Relaxed crystal structures

Mg3NbRh4 (Pmmm), relaxed in r2SCAN:
{"group": "Pmmm", "cell": {"a": 3.186, "b": 4.399, "c": 8.65}, "sites": [["Mg", "1a", 0, 0, 0], ["Mg", "2r", 0, 0.5, 0.2426], ["Nb", "1c", 0, 0, 0.5], ["Rh", "1f", 0.5, 0.5, 0], ["Rh", "1h", 0.5, 0.5, 0.5], ["Rh", "2s", 0.5, 0, 0.2647]]}

Mg2Rh3Si (R-3m), relaxed in r2SCAN:
{"group": "R-3m", "cell": {"a": 5.37, "c": 10.984}, "sites": [["Mg", "6c", 0, 0, 0.3738], ["Rh", "9d", 0.5, 0, 0.5], ["Si", "3a", 0, 0, 0]]}

MgRhSb (F-43m), relaxed in PBEsol:
{"group": "F-43m", "cell": {"a": 6.177}, "sites": [["Mg", "4a", 0, 0, 0], ["Rh", "4c", 0.25, 0.25, 0.25], ["Sb", "4b", 0.5, 0.5, 0.5]]}

Mg5Rh6Sb (Immm), relaxed in r2SCAN:
{"group": "Immm", "cell": {"a": 4.395, "b": 6.212, "c": 13.162}, "sites": [["Mg", "2a", 0, 0, 0], ["Mg", "4i", 0, 0, 0.3278], ["Mg", "4j", 0.5, 0, 0.1664], ["Rh", "4h", 0, 0.2444, 0.5], ["Rh", "8l", 0, 0.253, 0.1642], ["Sb", "2d", 0.5, 0, 0.5]]}

Mg4Rh3Au (R-3m), relaxed in r2SCAN:
{"group": "R-3m", "cell": {"a": 4.417, "c": 21.583}, "sites": [["Mg", "6c", 0, 0, 0.1217], ["Mg", "6c", 0, 0, 0.3718], ["Rh", "3a", 0, 0, 0], ["Rh", "6c", 0, 0, 0.248], ["Au", "3b", 0, 0, 0.5]]}

Mg4Rh3Au (I4/mmm), relaxed in r2SCAN:
{"group": "I4/mmm", "cell": {"a": 4.406, "c": 12.546}, "sites": [["Au", "2a", 0, 0, 0], ["Rh", "2b", 0, 0, 0.5], ["Rh", "4e", 0, 0, 0.2505], ["Mg", "8g", 0, 0.5, 0.1302]]}
